Relaxed surfaces of TaFePd6 (P4/mmm)

Miller indices refer to the conventional cell with roughly a = 3.9 Å, c = 7.9 Å. A slab's termination, or an adsorbate's site, needn't be the most stable one. Unless it was free, the lattice is the bulk crystal's, which may come from another functional.

A (112) slab (4 Fe, 24 Pd and 4 Ta atoms, net moment 15.4 μB), relaxed in RPBE:
32
Lattice="5.627 0 0 0 9.6678 0 0 0 21.7797" pbc="T T F"
Pd 1.41 0.733 7.437
Pd 4.217 0.733 7.437
Pd 1.412 5.653 7.423
Pd 4.215 5.653 7.423
Pd 0 7.994 7.375
Pd 0 3.145 7.454
Fe 2.814 3.147 7.675
Ta 2.814 8.084 7.7
Ta 0 6.391 9.606
Pd 2.814 1.54 9.702
Fe 0 1.595 9.661
Pd 2.814 6.385 9.74
Pd 1.398 4.005 9.765
Pd 4.229 4.005 9.765
Pd 1.393 8.805 9.78
Pd 4.234 8.805 9.78
Pd 1.421 2.343 12
Pd 4.206 2.343 12
Pd 0 4.763 12.039
Pd 1.415 7.143 12.014
Pd 4.212 7.143 12.014
Pd 0 9.607 12.077
Fe 2.814 9.553 12.118
Ta 2.814 4.757 12.174
Ta 0 3.064 14.08
Fe 0 8 14.105
Pd 1.404 0.747 14.342
Pd 4.223 0.747 14.342
Pd 2.814 8.003 14.325
Pd 2.814 3.153 14.405
Pd 1.402 5.495 14.357
Pd 4.225 5.495 14.357

A (112) slab with O added as an adsorbate (8 Fe, 1 O, 48 Pd and 8 Ta atoms, net moment 30.8 μB), relaxed in RPBE with the first 32 atoms held:
65
Lattice="5.627 9.6678 0 -5.627 9.6678 0 0 0 21.7797" pbc="T T F"
Pd 0 7.994 6.125
Pd 0 17.662 6.125
Pd 0 3.145 6.204
Pd -1.412 5.653 6.173
Pd 1.412 5.653 6.173
Pd -4.217 10.401 6.187
Pd -1.41 10.401 6.187
Pd 1.41 10.401 6.187
Pd 4.217 10.401 6.187
Pd 0 12.813 6.204
Pd -1.412 15.321 6.173
Pd 1.412 15.321 6.173
Ta -2.814 8.084 6.45
Ta 2.814 8.084 6.45
Fe -2.814 12.815 6.425
Fe 2.814 12.815 6.425
Fe 0 1.595 8.411
Ta 0 6.391 8.356
Fe 0 11.262 8.411
Ta 0 16.059 8.356
Pd -1.398 4.005 8.515
Pd 1.398 4.005 8.515
Pd -2.814 6.385 8.49
Pd 2.814 6.385 8.49
Pd -4.234 8.805 8.53
Pd -1.393 8.805 8.53
Pd 1.393 8.805 8.53
Pd 4.234 8.805 8.53
Pd -2.814 11.208 8.452
Pd 2.814 11.208 8.452
Pd -1.398 13.673 8.515
Pd 1.398 13.673 8.515
Pd -1.415 11.998 10.74
Pd 1.416 11.998 10.74
Pd 0.001 4.769 10.762
Pd -1.416 7.146 10.756
Pd 1.419 7.146 10.755
Pd 0.001 9.601 10.828
Pd -4.212 12.009 10.762
Pd 4.213 12.008 10.761
Pd 0.001 14.428 10.785
Pd -1.415 16.81 10.756
Pd 1.418 16.81 10.756
Pd 0.001 19.283 10.799
Fe -2.827 9.558 10.868
Fe 2.827 9.559 10.869
Ta -2.834 14.396 10.899
Ta 2.836 14.397 10.899
Ta 0 12.723 12.822
Fe 0.001 17.669 12.836
Fe 0.003 7.988 12.856
Pd -4.196 10.355 13.032
Pd 4.199 10.354 13.033
Pd -1.416 5.514 13.077
Pd 1.418 5.515 13.076
Pd -2.794 7.981 13.077
Pd 2.795 7.982 13.077
Pd -1.391 10.396 13.094
Pd 1.393 10.396 13.093
Pd -2.765 12.816 13.108
Pd 2.768 12.815 13.108
Pd -1.391 15.175 13.082
Pd 1.393 15.174 13.082
Ta 0.002 3.107 13.24
O 0.02 2.857 14.968

A (112) slab (8 Fe, 48 Pd and 8 Ta atoms, net moment 30.9 μB), relaxed in RPBE with the first 32 atoms held:
64
Lattice="5.627 9.6678 0 -5.627 9.6678 0 0 0 21.7797" pbc="T T F"
Pd 0 7.994 6.125
Pd 0 17.662 6.125
Pd 0 3.145 6.204
Pd -1.412 5.653 6.173
Pd 1.412 5.653 6.173
Pd -4.217 10.401 6.187
Pd -1.41 10.401 6.187
Pd 1.41 10.401 6.187
Pd 4.217 10.401 6.187
Pd 0 12.813 6.204
Pd -1.412 15.321 6.173
Pd 1.412 15.321 6.173
Ta -2.814 8.084 6.45
Ta 2.814 8.084 6.45
Fe -2.814 12.815 6.425
Fe 2.814 12.815 6.425
Fe 0 1.595 8.411
Ta 0 6.391 8.356
Fe 0 11.262 8.411
Ta 0 16.059 8.356
Pd -1.398 4.005 8.515
Pd 1.398 4.005 8.515
Pd -2.814 6.385 8.49
Pd 2.814 6.385 8.49
Pd -4.234 8.805 8.53
Pd -1.393 8.805 8.53
Pd 1.393 8.805 8.53
Pd 4.234 8.805 8.53
Pd -2.814 11.208 8.452
Pd 2.814 11.208 8.452
Pd -1.398 13.673 8.515
Pd 1.398 13.673 8.515
Pd 0 4.753 10.791
Pd -1.416 7.132 10.763
Pd 1.416 7.132 10.764
Pd 0 9.595 10.834
Pd -4.206 12 10.751
Pd -1.418 11.999 10.753
Pd 1.419 11.999 10.753
Pd 4.206 12 10.751
Pd 0 14.42 10.794
Pd -1.415 16.799 10.765
Pd 1.416 16.799 10.764
Pd 0 19.264 10.83
Fe -2.814 9.543 10.872
Fe 2.814 9.543 10.872
Ta -2.813 14.413 10.928
Ta 2.813 14.413 10.928
Ta 0.001 3.051 12.83
Ta 0.001 12.716 12.833
Fe 0 7.978 12.857
Fe 0.001 17.654 12.855
Pd -1.402 5.478 13.108
Pd 1.403 5.478 13.108
Pd -2.811 7.987 13.077
Pd 2.813 7.987 13.077
Pd -4.222 10.401 13.094
Pd -1.402 10.4 13.095
Pd 1.404 10.4 13.095
Pd 4.224 10.401 13.094
Pd -1.403 15.146 13.109
Pd 1.404 15.146 13.109
Pd -2.812 12.805 13.155
Pd 2.813 12.805 13.155

A (112) slab with CO added as an adsorbate (1 C, 8 Fe, 1 O, 48 Pd and 8 Ta atoms, net moment 29.7 μB), relaxed in RPBE with the first 32 atoms held:
66
Lattice="5.627 9.6678 0 -5.627 9.6678 0 0 0 21.7797" pbc="T T F"
Pd 0 7.994 6.125
Pd 0 17.662 6.125
Pd 0 3.145 6.204
Pd -1.412 5.653 6.173
Pd 1.412 5.653 6.173
Pd -4.217 10.401 6.187
Pd -1.41 10.401 6.187
Pd 1.41 10.401 6.187
Pd 4.217 10.401 6.187
Pd 0 12.813 6.204
Pd -1.412 15.321 6.173
Pd 1.412 15.321 6.173
Ta -2.814 8.084 6.45
Ta 2.814 8.084 6.45
Fe -2.814 12.815 6.425
Fe 2.814 12.815 6.425
Fe 0 1.595 8.411
Ta 0 6.391 8.356
Fe 0 11.262 8.411
Ta 0 16.059 8.356
Pd -1.398 4.005 8.515
Pd 1.398 4.005 8.515
Pd -2.814 6.385 8.49
Pd 2.814 6.385 8.49
Pd -4.234 8.805 8.53
Pd -1.393 8.805 8.53
Pd 1.393 8.805 8.53
Pd 4.234 8.805 8.53
Pd -2.814 11.208 8.452
Pd 2.814 11.208 8.452
Pd -1.398 13.673 8.515
Pd 1.398 13.673 8.515
Pd -1.418 12.015 10.746
Pd 1.418 12.015 10.746
Pd 0 4.762 10.789
Pd -1.416 7.141 10.758
Pd 1.416 7.141 10.758
Pd 0 9.608 10.833
Pd -4.205 12.008 10.753
Pd 4.205 12.008 10.753
Pd 0 14.442 10.784
Pd -1.411 16.817 10.763
Pd 1.411 16.817 10.763
Pd 0 19.276 10.821
Fe -2.816 9.554 10.866
Fe 2.816 9.554 10.866
Ta -2.809 14.43 10.928
Ta 2.809 14.43 10.928
Ta 0 3.066 12.832
Ta 0 12.762 12.83
Fe 0 7.994 12.858
Fe 0 17.67 12.93
Pd -1.396 5.492 13.108
Pd 1.396 5.492 13.108
Pd -2.756 8.017 13.064
Pd 2.756 8.017 13.064
Pd -4.223 10.431 13.093
Pd -1.396 10.442 13.09
Pd 1.396 10.442 13.09
Pd 4.223 10.431 13.093
Pd -2.811 12.83 13.149
Pd 2.811 12.83 13.149
Pd -1.405 15.177 13.096
Pd 1.405 15.177 13.096
C 0 17.507 14.734
O 0 17.438 15.899
